Relaxed point defects in KPO3 (Pnma)

Each is one defect in a periodic cell, named by the atoms that it adds and removes. Nearby atoms may have rearranged, and its site needn't be the most stable one. Unless it was free, the lattice is the bulk crystal's, which may come from another functional.

One interstitial H atom (HK16O48P16, charge +1), loosely relaxed in r2SCAN:
81
Lattice="8.9028 -5.832 0 -8.9028 -5.832 0 0 0 -12.4342" pbc="T T T"
O 3.046 -8.275 -11.27
K -3.487 -4.318 -11.282
K 0.875 -10.216 -11.231
O -5.697 -5.911 -11.152
K 1.058 -4.272 -11.24
K 5.353 -4.305 -11.151
O -0.916 -6.119 -11.039
O 7.449 -6.04 -10.967
O -1.127 -2.75 -11.026
O 3.258 -2.629 -10.921
O -1.305 -8.633 -10.661
P -5.941 -7.129 -10.341
P -1.537 -1.53 -10.293
P -1.426 -7.229 -10.205
O 3.014 -5.936 -10.188
P 2.858 -7.406 -10.089
O 1.42 -1.235 -9.869
O 5.857 -7.598 -9.789
O -2.948 -6.872 -9.832
O 1.385 -7.793 -9.494
O -5.226 -6.967 -8.901
O -0.812 -1.428 -8.858
O 3.68 -7.984 -8.824
O -0.807 -7.116 -8.685
P -3.71 -7.277 -8.451
P 0.74 -1.469 -8.422
P 5.172 -7.638 -8.327
O -3.519 -8.726 -8.202
P 0.646 -7.431 -8.142
O 1.047 -2.827 -7.912
K -1.55 -10.543 -7.716
O 5.227 -6.294 -7.704
K 3.19 -4.474 -7.665
O -7.932 -6.107 -7.57
O -3.293 -2.987 -7.551
O 0.585 -8.758 -7.372
O -3.383 -6.273 -7.413
O 1.169 -6.277 -7.396
K -5.655 -4.563 -7.27
K -1.141 -4.522 -7.314
H 0.09 -8.848 -6.348
O -0.523 -8.971 -5.208
O 3.363 -3.304 -5.168
K 1.266 -1.564 -5.155
K 5.653 -7.387 -4.985
K -3.064 -7.286 -4.986
O 7.677 -5.578 -4.973
O -1.085 -3.198 -4.936
O -5.322 -5.795 -4.812
O 3.368 -9.072 -4.695
K 1.447 -7.127 -4.516
O -0.882 -5.706 -4.409
P -0.638 -10.216 -4.342
O 3.624 -5.702 -4.261
P -5.17 -4.528 -4.054
P 3.746 -4.236 -4.086
P -0.732 -4.287 -3.995
O 0.805 -10.58 -3.77
O 5.248 -3.835 -3.678
O 0.788 -3.993 -3.555
O -3.648 -4.422 -3.549
O -1.357 -9.742 -2.998
O 3.039 -3.813 -2.685
O -5.92 -4.706 -2.63
O -1.443 -4.061 -2.565
P 6.088 -4.233 -2.354
P 1.446 -10.18 -2.314
O 1.309 -8.716 -2.117
O 5.931 -5.675 -2.055
P -2.959 -4.339 -2.095
P 1.554 -4.111 -2.14
O 1.432 -5.501 -1.627
K 3.553 -7.182 -1.396
O -3.046 -5.665 -1.433
O -3.393 -3.131 -1.355
O -3.029 -9.05 -1.295
O -7.934 -5.313 -1.301
O 1.22 -2.972 -1.254
K -0.818 -7.224 -1.187
K -5.307 -7.23 -1.143
K -0.996 -1.446 -1.111

One interstitial H atom (HK16O48P16, charge -1), loosely relaxed in r2SCAN:
81
Lattice="8.9028 -5.832 0 -8.9028 -5.832 0 0 0 -12.4342" pbc="T T T"
H 1.423 -7.961 -11.86
O 3.379 -6.753 -11.456
O 7.554 -6.639 -11.354
K 0.893 -10.774 -11.306
O -1.462 -6.454 -11.269
K 0.738 -4.586 -11.263
O -5.486 -6.502 -11.149
K 5.268 -4.862 -10.981
K -3.632 -4.474 -10.958
P 2.407 -7.724 -10.888
O 3.071 -3.193 -10.856
O -0.92 -8.896 -10.672
O 2.833 -9.054 -10.365
P -5.92 -7.647 -10.309
P -1.46 -7.568 -10.283
O -1.297 -3.123 -10.248
P -1.586 -1.662 -10.153
O 1.452 -6.904 -9.851
O 1.461 -1.544 -9.871
O -2.96 -7.837 -9.751
O 5.85 -7.24 -9.652
O -5.215 -7.633 -8.859
O -0.806 -7.053 -8.907
O -0.719 -1.03 -8.929
P -3.709 -7.216 -8.454
O -3.578 -5.738 -8.458
P 0.759 -7.026 -8.425
P 0.776 -1.281 -8.423
O 3.717 -7.006 -8.343
P 5.195 -7.017 -8.104
O -7.664 -5.819 -7.858
O 1.011 -8.297 -7.707
O 0.919 -5.742 -7.7
O 5.714 -5.666 -7.671
K -5.611 -3.9 -7.712
K -1.131 -9.946 -7.624
K -1.341 -4.225 -7.605
O 0.879 -2.51 -7.597
K 3.248 -4.35 -7.528
O -3.36 -8.016 -7.258
O -3.211 -2.368 -7.305
K 1.37 -6.877 -5.217
O -5.351 -5.092 -5.192
K 1.304 -1.038 -5.223
O -1.183 -10.799 -5.04
K 5.812 -6.922 -4.969
O -1.133 -5.058 -5.014
O 3.562 -5.137 -4.918
K -3.152 -6.994 -4.838
O 3.263 -2.642 -4.304
O 3.334 -8.534 -4.225
O -0.681 -8.405 -4.215
O -0.779 -2.626 -4.196
P -5.184 -4.129 -4.082
P -0.692 -9.873 -3.998
P -0.713 -4.093 -3.976
P 3.687 -4.018 -3.956
O 0.779 -10.402 -3.608
O -3.647 -4.168 -3.595
O 0.789 -4.512 -3.55
O 5.22 -3.885 -3.46
O -5.859 -4.755 -2.742
O -1.423 -10.133 -2.576
O -1.443 -4.416 -2.563
O 3.02 -4.474 -2.548
P 1.541 -10.467 -2.186
O 5.71 -6.038 -2.217
P -2.992 -4.661 -2.201
P 5.943 -4.571 -2.185
O -3.198 -6.126 -2.059
P 1.473 -4.535 -2.09
K 3.517 -7.469 -1.604
O -7.671 -5.917 -1.506
O 1.239 -5.853 -1.455
O 1.354 -9.195 -1.449
K -1.018 -1.705 -1.407
K -0.909 -7.586 -1.264
O 1.159 -3.303 -1.326
K -5.375 -7.601 -1.223
O -3.353 -3.718 -1.116
O 5.654 -3.768 -0.977

One interstitial H atom (HK16O48P16, atomic moments summing to 0.9 μB), loosely relaxed in r2SCAN:
81
Lattice="8.9028 -5.832 0 -8.9028 -5.832 0 0 0 -12.4342" pbc="T T T"
H 1.528 -8.052 -11.721
O 3.291 -6.532 -11.48
K 0.825 -10.633 -11.32
O 7.623 -6.592 -11.338
O -1.088 -6.503 -11.289
O -5.61 -6.282 -11.211
K -3.523 -4.562 -11.189
K 5.323 -4.695 -11.105
K 0.877 -4.462 -11.056
P 2.49 -7.591 -10.807
O 3.201 -2.97 -10.735
O -1.187 -8.929 -10.42
P -5.912 -7.403 -10.285
O 3.131 -8.791 -10.182
P -1.416 -7.473 -10.215
O -1.383 -3.092 -10.249
P -1.556 -1.618 -10.158
O -2.97 -7.217 -9.841
O 1.496 -6.835 -9.775
O 1.455 -1.38 -9.84
O 5.873 -7.073 -9.668
O -5.213 -7.168 -8.859
O -0.746 -1.057 -8.876
O -0.756 -7.009 -8.819
P -3.67 -7.194 -8.386
O 3.775 -6.734 -8.406
P 0.761 -1.288 -8.379
P 0.803 -7.038 -8.346
P 5.235 -7.106 -8.181
O -3.414 -8.465 -7.666
O 1.1 -8.36 -7.75
O -7.758 -5.87 -7.684
O -3.407 -5.9 -7.714
K -5.655 -4.186 -7.666
O 0.908 -2.589 -7.683
K -1.09 -9.971 -7.487
O 0.992 -5.809 -7.539
O -3.394 -2.582 -7.534
O 5.707 -5.869 -7.435
K -1.266 -4.258 -7.405
K 3.149 -4.171 -7.364
O -5.529 -5.231 -5.158
K -3.155 -7.099 -5.139
K 1.19 -1.244 -5.125
K 1.336 -7.115 -5.035
O -0.888 -8.783 -4.889
K 5.652 -7.096 -4.879
O 3.354 -2.812 -4.863
O 7.832 -5.505 -4.765
O -1.228 -2.986 -4.813
O -0.894 -5.531 -4.73
O 3.514 -5.367 -4.717
O 3.462 -8.674 -4.172
P -0.724 -10.045 -4.13
P -0.801 -4.202 -4.084
P 3.684 -4.034 -4.091
P -5.224 -4.306 -4.047
O 0.798 -10.117 -3.613
O -3.694 -4.574 -3.618
O 0.704 -3.892 -3.592
O 5.192 -3.812 -3.566
O -1.451 -9.891 -2.689
O -5.927 -4.844 -2.685
O -1.491 -4.273 -2.617
O 2.95 -4.011 -2.649
P 5.942 -4.416 -2.26
P 1.464 -10.451 -2.183
O 5.748 -5.887 -2.218
P -3.004 -4.583 -2.161
P 1.436 -4.394 -2.24
O 1.284 -5.866 -2.126
K 3.503 -7.363 -1.663
O -3.087 -5.956 -1.605
O -7.901 -5.926 -1.65
K -1.098 -1.721 -1.387
O 1.385 -9.251 -1.312
K -0.823 -7.461 -1.34
O -3.439 -3.432 -1.326
K -5.368 -7.516 -1.168
O -3.261 -9.405 -1.08
O 1.085 -3.501 -1.11
